Relaxed structures from a DFT study of interstitial Cl in a stack of monoclinic ZrO2(010) between TiN(001) electrodes with 5.5 more O per nm²

They can include metastable forms and reference structures, such as a clean host or a free molecule. Learned potentials proposed many of the starting structures, and made any amorphous part.

A periodic cell (ClN60O124Ti60Zr56), relaxed in r2SCAN:
301
Lattice="10.6607 0 0 3.6445 10.1684 0 0.5174 -0.2549 30.6042" pbc="T T T"
Ti 9.853 6.628 0.048
Ti 5.812 7.658 0.003
N 4.823 1.27 0.142
N 11.234 2.22 0.105
N 7.194 2.998 0.145
N 11.94 6.366 0.128
N 6.097 9.819 0.1
N 8.918 0.381 0.184
N 3.037 3.84 0.183
N 9.552 4.663 0.235
N 5.391 5.589 0.183
N 7.824 7.202 0.221
N 3.663 8.097 0.186
N 10.207 8.904 0.212
Ti 11.305 2.111 2.129
Ti 6.033 9.841 2.149
N 0.343 0.038 2.21
Ti 8.953 0.455 2.179
N 6.86 0.877 2.183
Ti 4.779 1.302 2.167
N 2.716 1.717 2.19
N 9.241 2.546 2.177
Ti 7.186 2.974 2.201
N 5.1 3.421 2.158
Ti 3.021 3.787 2.209
N 11.636 4.248 2.154
Ti 9.561 4.629 2.238
N 7.481 5.098 2.209
Ti 5.4 5.54 2.249
N 3.346 5.978 2.171
Ti 11.954 6.37 2.234
N 9.881 6.778 2.2
N 5.74 7.681 2.187
Ti 3.663 8.146 2.199
N 12.258 8.496 2.183
Ti 10.207 8.938 2.247
N 8.124 9.345 2.156
Ti 7.817 7.211 2.258
N 8.926 0.447 4.332
Ti 6.858 0.866 4.327
N 4.783 1.29 4.309
Ti 2.716 1.69 4.321
N 11.317 2.13 4.298
Ti 9.252 2.541 4.315
N 7.178 2.981 4.31
Ti 5.097 3.402 4.309
N 3.035 3.827 4.309
Ti 11.645 4.226 4.285
N 9.566 4.659 4.33
Ti 7.487 5.091 4.326
N 5.418 5.539 4.319
Ti 3.349 5.968 4.289
N 11.943 6.368 4.313
Ti 9.874 6.786 4.325
N 7.798 7.219 4.343
Ti 5.725 7.675 4.296
N 3.662 8.085 4.332
Ti 12.253 8.51 4.335
N 10.18 8.914 4.333
Ti 8.108 9.35 4.275
N 6.041 9.771 4.318
Ti 0.331 0.034 4.352
Ti 4.764 1.253 6.447
N 2.725 1.702 6.417
N 9.255 2.543 6.438
Ti 7.208 2.96 6.409
N 5.118 3.411 6.427
Ti 3.027 3.834 6.422
Ti 9.575 4.612 6.42
N 7.502 5.085 6.434
Ti 5.415 5.56 6.392
Ti 11.951 6.34 6.395
Ti 7.787 7.248 6.429
Ti 10.134 8.935 6.438
N 8.09 9.338 6.425
N 0.305 0.034 6.514
Ti 8.906 0.478 6.461
N 6.842 0.867 6.47
Ti 11.318 2.16 6.456
N 11.639 4.25 6.457
N 3.347 5.949 6.465
N 9.871 6.768 6.457
N 5.724 7.65 6.487
Ti 3.665 8.048 6.467
N 12.235 8.501 6.467
Ti 6.052 9.75 6.54
N 4.827 1.41 8.408
N 11.406 2.163 8.42
N 3.097 3.791 8.402
N 5.464 5.485 8.385
N 11.924 6.403 8.4
N 8.85 0.448 8.522
N 7.207 2.965 8.51
N 9.557 4.624 8.461
N 7.853 7.155 8.472
N 3.608 8.007 8.469
N 10.113 8.879 8.458
N 5.882 9.798 8.453
Ti 5.111 3.444 8.575
Ti 9.924 6.64 8.646
Ti 0.282 0.131 8.734
Ti 6.833 0.95 8.693
Ti 7.484 5.048 8.701
Ti 12.171 8.473 8.689
Ti 3.291 5.966 8.838
Ti 5.649 7.487 8.908
Ti 2.863 1.597 9.03
Ti 11.751 4.213 8.956
Ti 9.384 2.592 9.179
Ti 8.198 9.013 9.155
O 3.695 0.315 10.28
O 2.181 5.17 10.309
O 10.295 1.295 10.383
O 5.06 3.461 10.533
O 10.681 3.719 10.522
O 7.447 5.08 10.523
O 4.443 6.311 10.451
O 10.133 6.291 10.513
O 6.466 7.939 10.471
O 11.903 8.62 10.548
O 6.757 0.875 10.618
O 2.405 2.436 10.63
O 9.008 8.621 10.791
O 8.425 2.674 11.027
Cl 4.088 9.286 10.986
Zr 8.724 0.362 11.54
Zr 3.598 4.575 11.59
Zr 9.108 4.717 11.58
Zr 6.424 2.636 11.87
Zr 11.527 2.278 11.977
Zr 10.646 7.624 11.993
Zr 7.986 9.881 12.006
Zr 5.326 7.339 12.11
O 4.911 1.417 12.829
O 3.701 6.195 12.835
O 9.118 6.343 12.861
O 10.055 1.168 12.96
O 2.312 3.688 13.025
O 10.356 3.705 13.131
O 5.017 3.82 13.139
O 6.812 8.719 13.136
O 12.127 8.924 13.061
O 2.128 1.101 13.219
O 7.48 1.178 13.169
O 7.68 3.797 13.164
O 11.692 6.378 13.327
O 9.478 8.88 13.26
O 6.415 6.266 13.429
O 4.3 8.54 13.432
Zr 3.605 2.389 14.159
Zr 8.947 2.402 14.204
Zr 8.066 7.38 14.244
Zr 13.36 7.465 14.156
Zr 11.605 4.7 14.591
Zr 6.266 4.626 14.657
Zr 5.419 9.73 14.651
Zr 10.797 9.758 14.663
O 3.533 0.651 15.299
O 2.608 5.758 15.348
O 8.785 0.706 15.405
O 7.944 5.731 15.428
O 2.172 3.264 15.684
O 4.829 3.262 15.682
O 10.181 3.295 15.685
O 9.304 8.341 15.733
O 11.953 8.363 15.718
O 7.506 3.234 15.757
O 3.922 8.352 15.819
O 6.622 8.357 15.757
O 0.819 0.692 16.036
O 6.141 0.683 16.037
O 10.63 5.761 16.043
O 5.289 5.749 16.081
Zr 8.939 4.638 16.825
Zr 3.59 4.663 16.782
Zr 8.075 9.73 16.793
Zr 13.402 9.743 16.815
Zr 6.218 2.367 17.244
Zr 11.563 2.383 17.225
Zr 5.341 7.464 17.245
Zr 10.692 7.455 17.239
O 4.495 1.282 17.934
O 9.853 1.303 17.958
O 3.636 6.36 17.957
O 8.99 6.364 17.958
O 7.657 3.748 18.301
O 2.324 3.751 18.262
O 4.988 3.754 18.344
O 10.328 3.764 18.346
O 6.799 8.836 18.285
O 12.128 8.832 18.275
O 9.463 8.845 18.355
O 4.127 8.85 18.394
O 1.832 1.28 18.677
O 7.156 1.275 18.688
O 6.296 6.365 18.709
O 11.633 6.365 18.7
Zr 3.546 2.355 19.392
Zr 8.883 2.351 19.406
Zr 8.02 7.437 19.402
Zr 13.359 7.443 19.41
Zr 6.257 4.643 19.845
Zr 11.588 4.647 19.843
Zr 10.73 9.723 19.845
Zr 5.405 9.729 19.852
O 3.492 0.631 20.542
O 8.811 0.63 20.547
O 2.656 5.709 20.546
O 7.986 5.708 20.545
O 2.151 3.244 20.945
O 4.817 3.236 20.885
O 10.14 3.244 20.882
O 3.966 8.315 20.91
O 9.294 8.317 20.89
O 11.957 8.325 20.945
O 7.482 3.248 20.98
O 6.625 8.325 20.957
O 0.792 0.638 21.278
O 6.151 0.618 21.302
O 5.321 5.699 21.32
O 10.638 5.704 21.307
Zr 3.592 4.616 22.009
Zr 8.916 4.618 22.024
Zr 8.058 9.699 22.008
Zr 13.398 9.711 22.004
Zr 6.205 2.353 22.444
Zr 11.526 2.367 22.435
Zr 10.677 7.429 22.434
Zr 5.356 7.421 22.459
O 4.502 1.24 23.153
O 9.818 1.249 23.196
O 3.634 6.327 23.166
O 8.951 6.344 23.16
O 2.316 3.742 23.497
O 10.319 3.744 23.541
O 4.098 8.798 23.535
O 6.775 8.79 23.496
O 9.439 8.805 23.538
O 12.103 8.815 23.476
O 4.991 3.722 23.56
O 7.667 3.731 23.553
O 1.832 1.248 23.808
O 7.169 1.283 23.883
O 6.275 6.315 23.939
O 11.637 6.329 23.88
Zr 3.527 2.321 24.582
Zr 8.899 2.345 24.648
Zr 7.978 7.381 24.615
Zr 13.31 7.385 24.591
Zr 5.314 9.743 25.02
Zr 10.682 9.733 24.978
Zr 6.282 4.578 25.106
Zr 11.607 4.638 25.082
O 3.332 0.631 25.737
O 7.921 5.735 25.847
O 8.64 0.713 25.889
O 2.618 5.695 25.882
O 4.837 3.136 26.082
O 2.189 3.178 26.137
O 10.222 3.293 26.058
O 3.839 8.313 26.052
O 9.204 8.307 26.089
O 11.882 8.396 26.093
O 6.488 8.358 26.197
O 5.874 0.561 26.332
O 11.235 0.68 26.307
O 7.53 3.249 26.306
O 10.567 5.856 26.4
O 5.192 5.606 26.464
Zr 7.895 9.677 27.202
Zr 13.305 9.675 27.241
Zr 3.607 4.415 27.278
Zr 9.082 4.679 27.277
Zr 5.115 7.335 27.515
Zr 6.224 2.129 27.553
Zr 11.554 2.255 27.63
Zr 10.577 7.644 27.588
O 4.429 1.151 28.375
O 4.195 8.916 28.468
O 10.015 3.294 28.573
O 2.047 3.78 28.628
O 12.256 8.363 28.633
O 2.085 0.791 28.653
O 7.428 0.928 28.673
O 10.207 0.97 28.698
O 5.275 3.514 28.7
O 3.883 5.985 28.659
O 9.12 8.777 28.665
O 7.757 4.8 28.763
O 10.118 6.149 28.802
O 6.561 7.566 28.798
Ti 0.757 -0.132 29.959
Ti 3.344 1.223 30.041
Ti 9.782 2.364 30.244
Ti 7.37 0.724 30.467
Ti 12.276 3.979 30.519
Ti 7.945 4.853 30.521
Ti 12.665 8.266 30.537
Ti 5.506 3.308 30.573
Ti 3.869 5.861 30.557
Ti 8.784 8.982 30.576

A periodic cell (ClN60O124Ti60Zr56), relaxed in r2SCAN:
301
Lattice="10.6607 0 0 3.6445 10.1684 0 0.5174 -0.2549 30.6042" pbc="T T T"
Ti 9.87 6.641 0.047
Ti 5.831 7.676 -0.002
N 4.84 1.288 0.141
N 11.251 2.233 0.105
N 7.212 3.011 0.145
N 11.956 6.379 0.127
N 6.117 9.83 0.099
N 8.934 0.393 0.184
N 3.054 3.86 0.184
N 9.569 4.676 0.236
N 5.408 5.602 0.182
N 7.84 7.217 0.218
N 3.68 8.11 0.185
N 10.224 8.918 0.212
Ti 11.324 2.127 2.126
N 0.362 0.055 2.211
Ti 8.974 0.47 2.18
N 6.88 0.893 2.182
Ti 4.797 1.319 2.168
N 2.734 1.735 2.189
N 9.261 2.562 2.179
Ti 7.204 2.99 2.202
N 5.118 3.438 2.159
Ti 3.04 3.804 2.209
N 11.654 4.264 2.156
Ti 9.579 4.643 2.236
N 7.499 5.114 2.208
Ti 5.42 5.555 2.248
N 3.365 5.994 2.171
Ti 11.972 6.387 2.232
N 9.9 6.794 2.199
N 5.759 7.695 2.185
Ti 3.683 8.161 2.196
N 12.278 8.511 2.182
Ti 10.226 8.956 2.246
N 8.145 9.361 2.153
Ti 6.052 9.857 2.153
Ti 7.836 7.228 2.256
N 8.948 0.465 4.332
Ti 6.882 0.888 4.327
N 4.804 1.309 4.306
Ti 2.734 1.715 4.319
N 11.337 2.149 4.302
Ti 9.275 2.561 4.317
N 7.199 3 4.311
Ti 5.117 3.419 4.312
N 3.054 3.846 4.314
Ti 11.663 4.245 4.286
N 9.586 4.678 4.331
Ti 7.508 5.106 4.325
N 5.439 5.556 4.32
Ti 3.368 5.983 4.287
N 11.963 6.385 4.316
Ti 9.896 6.8 4.321
N 7.82 7.239 4.336
Ti 5.747 7.694 4.298
N 3.682 8.102 4.33
Ti 12.277 8.524 4.333
N 10.203 8.933 4.327
Ti 8.128 9.373 4.273
N 6.063 9.791 4.312
Ti 0.351 0.054 4.352
Ti 4.786 1.273 6.442
N 2.748 1.722 6.419
N 9.28 2.564 6.441
Ti 7.23 2.981 6.412
N 5.139 3.425 6.435
Ti 3.049 3.857 6.435
Ti 9.596 4.635 6.433
N 7.521 5.111 6.435
Ti 5.431 5.575 6.398
Ti 11.973 6.359 6.407
Ti 7.814 7.271 6.417
Ti 10.167 8.957 6.422
N 8.117 9.361 6.424
N 0.331 0.05 6.52
Ti 8.939 0.498 6.46
N 6.869 0.889 6.465
Ti 11.343 2.18 6.471
N 11.659 4.27 6.466
N 3.368 5.966 6.455
N 9.888 6.794 6.455
N 5.747 7.671 6.467
Ti 3.682 8.057 6.466
N 12.259 8.52 6.464
Ti 6.067 9.78 6.514
N 4.846 1.386 8.414
N 11.439 2.178 8.434
N 3.122 3.816 8.418
N 5.48 5.521 8.394
N 11.935 6.436 8.399
N 10.151 8.917 8.444
N 5.933 9.785 8.444
N 8.883 0.466 8.527
N 7.222 2.989 8.504
N 9.574 4.652 8.457
N 7.869 7.223 8.46
N 3.639 8.012 8.475
Ti 5.142 3.453 8.581
Ti 0.304 0.123 8.741
Ti 6.868 0.961 8.687
Ti 7.491 5.084 8.702
Ti 9.911 6.698 8.656
Ti 12.185 8.483 8.689
Ti 5.759 7.597 8.819
Ti 3.338 5.985 8.889
Ti 2.865 1.645 9.045
Ti 11.738 4.26 8.955
Ti 8.237 9.15 9.094
Ti 9.408 2.599 9.192
O 3.66 0.355 10.295
O 2.129 5.183 10.306
O 10.32 1.295 10.395
O 5.076 3.42 10.527
O 10.671 3.721 10.518
O 7.45 5.103 10.514
O 4.368 6.166 10.529
O 10.113 6.303 10.507
O 6.372 7.897 10.474
O 11.89 8.613 10.544
O 6.785 0.871 10.601
O 2.434 2.499 10.673
O 8.974 8.659 10.751
O 8.427 2.675 11.026
Cl 4.048 9.253 10.989
Zr 8.73 0.345 11.54
Zr 3.554 4.493 11.568
Zr 9.093 4.709 11.58
Zr 6.411 2.596 11.883
Zr 11.516 2.275 11.991
Zr 10.621 7.622 11.995
Zr 7.924 9.848 12.005
Zr 5.264 7.272 12.118
O 4.893 1.372 12.834
O 3.653 6.135 12.875
O 9.087 6.336 12.851
O 10.048 1.152 12.971
O 2.272 3.661 13.062
O 10.329 3.692 13.131
O 4.989 3.777 13.133
O 6.771 8.677 13.142
O 12.101 8.906 13.058
O 2.118 1.062 13.199
O 7.47 1.155 13.164
O 7.656 3.775 13.163
O 11.648 6.363 13.333
O 9.442 8.864 13.251
O 6.389 6.229 13.426
O 4.263 8.503 13.431
Zr 3.584 2.356 14.163
Zr 8.925 2.384 14.207
Zr 8.035 7.357 14.244
Zr 13.329 7.428 14.157
Zr 11.58 4.677 14.6
Zr 5.387 9.696 14.645
Zr 6.235 4.599 14.655
Zr 10.769 9.737 14.659
O 3.5 0.625 15.301
O 8.755 0.688 15.406
O 2.562 5.742 15.377
O 7.912 5.708 15.428
O 2.151 3.239 15.695
O 4.804 3.239 15.683
O 10.16 3.277 15.685
O 9.276 8.322 15.729
O 11.922 8.349 15.72
O 7.482 3.213 15.756
O 3.896 8.33 15.821
O 6.593 8.334 15.758
O 0.793 0.672 16.028
O 6.113 0.665 16.031
O 10.594 5.744 16.043
O 5.259 5.728 16.077
Zr 3.566 4.642 16.785
Zr 8.915 4.622 16.825
Zr 8.05 9.71 16.792
Zr 13.378 9.725 16.811
Zr 6.197 2.345 17.244
Zr 11.543 2.36 17.226
Zr 5.317 7.442 17.246
Zr 10.67 7.436 17.238
O 4.476 1.262 17.935
O 9.833 1.283 17.959
O 3.62 6.338 17.966
O 8.968 6.346 17.96
O 2.305 3.732 18.269
O 4.97 3.733 18.346
O 7.638 3.73 18.302
O 10.31 3.746 18.345
O 6.779 8.818 18.286
O 12.109 8.815 18.276
O 4.107 8.832 18.394
O 9.444 8.828 18.354
O 1.816 1.261 18.676
O 7.14 1.257 18.686
O 6.281 6.347 18.707
O 11.616 6.348 18.698
Zr 3.53 2.338 19.394
Zr 8.867 2.337 19.405
Zr 8.002 7.423 19.403
Zr 13.342 7.428 19.41
Zr 6.241 4.626 19.844
Zr 11.572 4.63 19.841
Zr 10.715 9.706 19.843
Zr 5.389 9.711 19.851
O 3.477 0.616 20.544
O 8.796 0.617 20.548
O 2.638 5.696 20.55
O 7.969 5.694 20.547
O 2.138 3.23 20.947
O 4.803 3.222 20.886
O 10.127 3.23 20.882
O 3.951 8.302 20.91
O 9.28 8.305 20.89
O 11.943 8.312 20.945
O 7.469 3.234 20.98
O 6.611 8.311 20.956
O 0.78 0.625 21.278
O 6.138 0.606 21.301
O 5.307 5.687 21.318
O 10.625 5.692 21.306
Zr 3.58 4.607 22.008
Zr 8.905 4.608 22.021
Zr 8.046 9.688 22.007
Zr 13.386 9.701 22.002
Zr 6.194 2.341 22.444
Zr 11.516 2.355 22.435
Zr 10.667 7.417 22.433
Zr 5.345 7.409 22.459
O 4.494 1.229 23.154
O 9.81 1.239 23.197
O 3.626 6.317 23.168
O 8.943 6.334 23.16
O 2.308 3.733 23.498
O 10.312 3.735 23.541
O 4.09 8.789 23.536
O 6.766 8.782 23.495
O 9.431 8.795 23.539
O 12.095 8.807 23.476
O 4.983 3.712 23.561
O 7.659 3.722 23.553
O 1.827 1.24 23.809
O 7.162 1.275 23.883
O 6.27 6.307 23.936
O 11.633 6.322 23.879
Zr 3.523 2.313 24.583
Zr 8.893 2.339 24.646
Zr 7.972 7.376 24.614
Zr 13.305 7.382 24.591
Zr 5.31 9.736 25.018
Zr 10.677 9.725 24.975
Zr 6.278 4.572 25.104
Zr 11.603 4.631 25.078
O 3.329 0.625 25.741
O 7.918 5.729 25.844
O 8.635 0.709 25.888
O 2.614 5.692 25.883
O 4.834 3.134 26.084
O 2.188 3.176 26.136
O 10.22 3.287 26.056
O 3.838 8.309 26.054
O 9.198 8.299 26.091
O 11.882 8.393 26.091
O 6.486 8.351 26.192
O 5.871 0.552 26.333
O 11.235 0.678 26.307
O 7.528 3.245 26.307
O 10.565 5.851 26.398
O 5.191 5.607 26.462
Zr 7.891 9.668 27.206
Zr 13.306 9.677 27.24
Zr 3.607 4.419 27.273
Zr 9.081 4.678 27.272
Zr 5.116 7.336 27.516
Zr 6.225 2.121 27.55
Zr 11.558 2.255 27.628
Zr 10.58 7.644 27.586
O 4.433 1.148 28.375
O 4.199 8.921 28.466
O 10.024 3.303 28.573
O 2.056 3.784 28.628
O 12.261 8.367 28.631
O 2.09 0.796 28.653
O 7.438 0.936 28.673
O 10.213 0.976 28.696
O 5.289 3.513 28.701
O 3.893 5.986 28.661
O 9.134 8.785 28.665
O 7.766 4.815 28.764
O 10.131 6.154 28.805
O 6.572 7.586 28.79
Ti 0.765 -0.123 29.954
Ti 3.356 1.23 30.039
Ti 9.796 2.378 30.245
Ti 7.386 0.738 30.468
Ti 12.292 3.993 30.517
Ti 7.961 4.868 30.519
Ti 12.68 8.277 30.534
Ti 5.523 3.318 30.567
Ti 3.886 5.872 30.56
Ti 8.802 8.997 30.576

A periodic cell (ClN60O124Ti60Zr56), relaxed in r2SCAN:
301
Lattice="10.6607 0 0 3.6445 10.1684 0 0.5174 -0.2549 30.6042" pbc="T T T"
Ti 5.825 7.695 0.003
N 4.834 1.304 0.146
N 11.236 2.253 0.11
N 11.948 6.396 0.131
Ti 9.863 6.654 0.054
N 6.111 9.845 0.098
N 8.925 0.414 0.197
N 7.206 3.027 0.153
N 3.045 3.886 0.186
N 9.56 4.691 0.24
N 5.401 5.618 0.18
N 7.835 7.233 0.218
N 3.669 8.135 0.184
N 10.219 8.939 0.219
Ti 11.314 2.149 2.115
N 0.355 0.077 2.214
Ti 8.967 0.491 2.197
N 6.871 0.913 2.196
Ti 4.793 1.337 2.167
N 2.724 1.757 2.186
N 9.253 2.582 2.195
Ti 7.193 3.008 2.207
N 5.109 3.457 2.163
Ti 3.029 3.827 2.211
N 11.645 4.284 2.16
Ti 9.57 4.659 2.244
N 7.49 5.133 2.209
Ti 5.414 5.575 2.245
N 3.357 6.015 2.171
Ti 11.961 6.412 2.236
N 9.892 6.815 2.202
N 5.751 7.713 2.179
Ti 3.673 8.18 2.199
N 12.27 8.532 2.191
N 8.139 9.381 2.156
Ti 6.044 9.876 2.158
Ti 7.83 7.246 2.258
Ti 10.218 8.977 2.252
N 4.793 1.33 4.31
Ti 2.717 1.744 4.313
N 11.324 2.172 4.302
Ti 9.272 2.581 4.335
N 7.191 3.02 4.315
Ti 5.1 3.436 4.313
N 3.041 3.871 4.318
Ti 11.653 4.275 4.29
N 9.574 4.704 4.334
Ti 7.494 5.124 4.326
N 5.426 5.572 4.319
Ti 3.356 6.005 4.286
N 11.953 6.41 4.321
Ti 9.887 6.824 4.323
N 7.812 7.26 4.334
Ti 5.739 7.708 4.288
N 3.675 8.125 4.328
Ti 12.27 8.55 4.346
N 10.195 8.957 4.331
Ti 8.121 9.399 4.275
N 6.057 9.811 4.301
Ti 0.343 0.072 4.354
N 8.943 0.487 4.356
Ti 6.88 0.912 4.352
N 2.726 1.741 6.394
Ti 7.208 3.004 6.415
N 5.116 3.44 6.436
Ti 3.026 3.881 6.446
Ti 9.581 4.67 6.422
N 7.504 5.134 6.435
Ti 5.417 5.591 6.406
Ti 11.963 6.402 6.418
Ti 7.795 7.284 6.407
N 5.741 7.675 6.435
Ti 10.159 8.989 6.424
N 8.113 9.379 6.425
N 0.34 0.066 6.536
Ti 8.971 0.523 6.473
N 6.872 0.913 6.491
Ti 4.755 1.3 6.464
Ti 11.345 2.202 6.509
N 9.267 2.592 6.471
N 11.644 4.315 6.453
N 3.354 5.986 6.459
N 9.872 6.83 6.472
Ti 3.688 8.069 6.46
N 12.256 8.558 6.491
Ti 6.055 9.791 6.493
N 4.835 1.411 8.421
N 11.351 2.319 8.406
N 3.081 3.832 8.44
N 5.466 5.531 8.389
N 11.917 6.483 8.407
N 10.132 8.968 8.425
N 6.009 9.687 8.412
N 7.2 3.01 8.482
N 9.547 4.692 8.451
N 7.827 7.242 8.474
N 3.678 8.029 8.457
Ti 5.105 3.438 8.574
N 8.969 0.527 8.731
Ti 6.842 0.979 8.661
Ti 7.466 5.116 8.707
Ti 9.863 6.776 8.671
Ti 12.146 8.524 8.699
Ti 0.41 0.004 8.812
Ti 5.787 7.622 8.841
Ti 3.335 6.012 8.911
Ti 9.318 2.685 9.048
Ti 11.667 4.377 8.953
Ti 8.18 9.254 9.051
Ti 2.661 1.733 9.253
O 3.687 0.404 10.299
O 1.133 0.988 10.325
O 2.123 5.243 10.319
O 5.148 3.488 10.512
O 10.682 3.595 10.491
O 7.471 5.05 10.518
O 4.39 6.176 10.54
O 10.108 6.223 10.506
O 6.258 8.019 10.534
O 11.65 8.577 10.53
O 6.671 0.867 10.618
O 8.895 8.617 10.709
O 2.703 2.731 10.84
O 8.512 2.541 10.878
Cl 3.572 9.052 10.973
Zr 8.533 0.268 11.537
Zr 3.593 4.533 11.579
Zr 9.119 4.63 11.568
Zr 6.369 2.582 11.86
Zr 11.666 2.269 11.975
Zr 10.57 7.547 12.007
Zr 7.913 9.812 11.981
Zr 5.231 7.326 12.161
O 9.999 1.187 12.71
O 4.879 1.355 12.826
O 9.056 6.277 12.839
O 3.648 6.17 12.91
O 2.302 3.676 13.132
O 7.684 3.717 13.099
O 10.358 3.671 13.126
O 5.004 3.766 13.133
O 12.037 8.877 13.05
O 7.44 1.127 13.159
O 6.758 8.672 13.169
O 9.415 8.828 13.245
O 2.113 1.058 13.262
O 6.37 6.221 13.418
O 11.637 6.342 13.358
O 4.231 8.568 13.444
Zr 8.968 2.335 14.146
Zr 3.607 2.342 14.178
Zr 8.029 7.334 14.237
Zr 13.314 7.427 14.178
Zr 6.254 4.581 14.649
Zr 11.595 4.644 14.603
Zr 5.41 9.675 14.684
Zr 10.752 9.704 14.66
O 3.528 0.604 15.324
O 8.813 0.633 15.323
O 2.569 5.736 15.394
O 7.925 5.678 15.408
O 2.171 3.22 15.728
O 4.825 3.223 15.685
O 7.503 3.18 15.726
O 10.171 3.238 15.665
O 9.283 8.301 15.722
O 11.92 8.333 15.728
O 3.906 8.304 15.834
O 6.61 8.301 15.774
O 0.808 0.652 16.048
O 6.151 0.64 16.052
O 5.279 5.701 16.079
O 10.602 5.712 16.057
Zr 3.575 4.627 16.792
Zr 8.928 4.589 16.807
Zr 8.067 9.688 16.809
Zr 13.383 9.708 16.812
Zr 6.212 2.336 17.241
Zr 11.552 2.348 17.233
Zr 10.672 7.406 17.243
Zr 5.326 7.419 17.257
O 4.489 1.249 17.938
O 9.82 1.272 17.941
O 8.962 6.324 17.949
O 3.629 6.321 17.974
O 2.313 3.722 18.285
O 4.979 3.718 18.348
O 7.643 3.713 18.289
O 10.315 3.729 18.343
O 6.787 8.803 18.293
O 12.116 8.799 18.276
O 4.113 8.819 18.397
O 9.453 8.805 18.357
O 1.817 1.249 18.685
O 7.142 1.246 18.694
O 6.285 6.331 18.717
O 11.619 6.333 18.706
Zr 3.539 2.324 19.397
Zr 8.871 2.323 19.405
Zr 8.011 7.402 19.405
Zr 13.347 7.416 19.416
Zr 6.246 4.609 19.848
Zr 11.58 4.613 19.846
Zr 10.722 9.693 19.846
Zr 5.395 9.695 19.856
O 3.484 0.601 20.545
O 8.808 0.602 20.543
O 7.979 5.675 20.545
O 2.643 5.684 20.555
O 4.809 3.209 20.889
O 10.133 3.217 20.882
O 3.957 8.289 20.913
O 9.286 8.291 20.892
O 11.949 8.3 20.948
O 2.145 3.216 20.954
O 7.475 3.218 20.978
O 6.619 8.295 20.959
O 0.789 0.612 21.285
O 6.148 0.592 21.306
O 5.315 5.672 21.322
O 10.632 5.678 21.311
Zr 3.585 4.595 22.014
Zr 8.912 4.595 22.025
Zr 8.053 9.676 22.01
Zr 13.392 9.691 22.007
Zr 6.199 2.329 22.446
Zr 11.521 2.345 22.439
Zr 10.672 7.405 22.436
Zr 5.35 7.398 22.461
O 4.497 1.219 23.155
O 9.811 1.231 23.198
O 3.63 6.308 23.17
O 8.945 6.324 23.159
O 2.312 3.725 23.503
O 10.317 3.725 23.543
O 4.095 8.78 23.538
O 6.77 8.773 23.496
O 9.435 8.784 23.542
O 12.099 8.799 23.478
O 4.987 3.702 23.564
O 7.662 3.713 23.554
O 1.831 1.232 23.812
O 7.165 1.267 23.887
O 6.274 6.298 23.938
O 11.636 6.314 23.883
Zr 3.526 2.305 24.587
Zr 7.976 7.368 24.615
Zr 13.31 7.375 24.594
Zr 8.896 2.333 24.65
Zr 5.314 9.729 25.022
Zr 10.68 9.718 24.979
Zr 6.279 4.565 25.108
Zr 11.606 4.625 25.083
O 3.334 0.617 25.744
O 7.922 5.721 25.843
O 8.638 0.704 25.89
O 2.619 5.687 25.885
O 4.833 3.13 26.086
O 2.19 3.171 26.141
O 10.218 3.285 26.06
O 3.843 8.304 26.056
O 9.203 8.291 26.094
O 11.888 8.387 26.093
O 6.491 8.342 26.189
O 5.875 0.544 26.338
O 11.239 0.677 26.308
O 7.526 3.239 26.31
O 10.57 5.846 26.403
O 5.197 5.602 26.468
Zr 7.894 9.655 27.208
Zr 13.312 9.674 27.241
Zr 3.609 4.418 27.28
Zr 9.081 4.679 27.276
Zr 5.12 7.334 27.521
Zr 6.216 2.12 27.552
Zr 11.554 2.257 27.631
Zr 10.586 7.643 27.591
O 4.429 1.138 28.377
O 4.207 8.929 28.463
O 10.02 3.307 28.578
O 2.048 3.795 28.628
O 12.262 8.379 28.639
O 2.081 0.814 28.661
O 7.435 0.949 28.682
O 10.206 0.977 28.697
O 5.276 3.513 28.701
O 3.89 5.993 28.662
O 9.143 8.787 28.668
O 7.761 4.824 28.764
O 10.129 6.158 28.809
O 6.576 7.607 28.789
Ti 0.757 -0.116 29.955
Ti 3.355 1.233 30.041
Ti 9.788 2.391 30.248
Ti 7.383 0.753 30.474
Ti 12.285 4.016 30.514
Ti 7.955 4.883 30.521
Ti 12.673 8.295 30.543
Ti 5.513 3.336 30.572
Ti 3.879 5.888 30.565
Ti 8.8 9.009 30.578
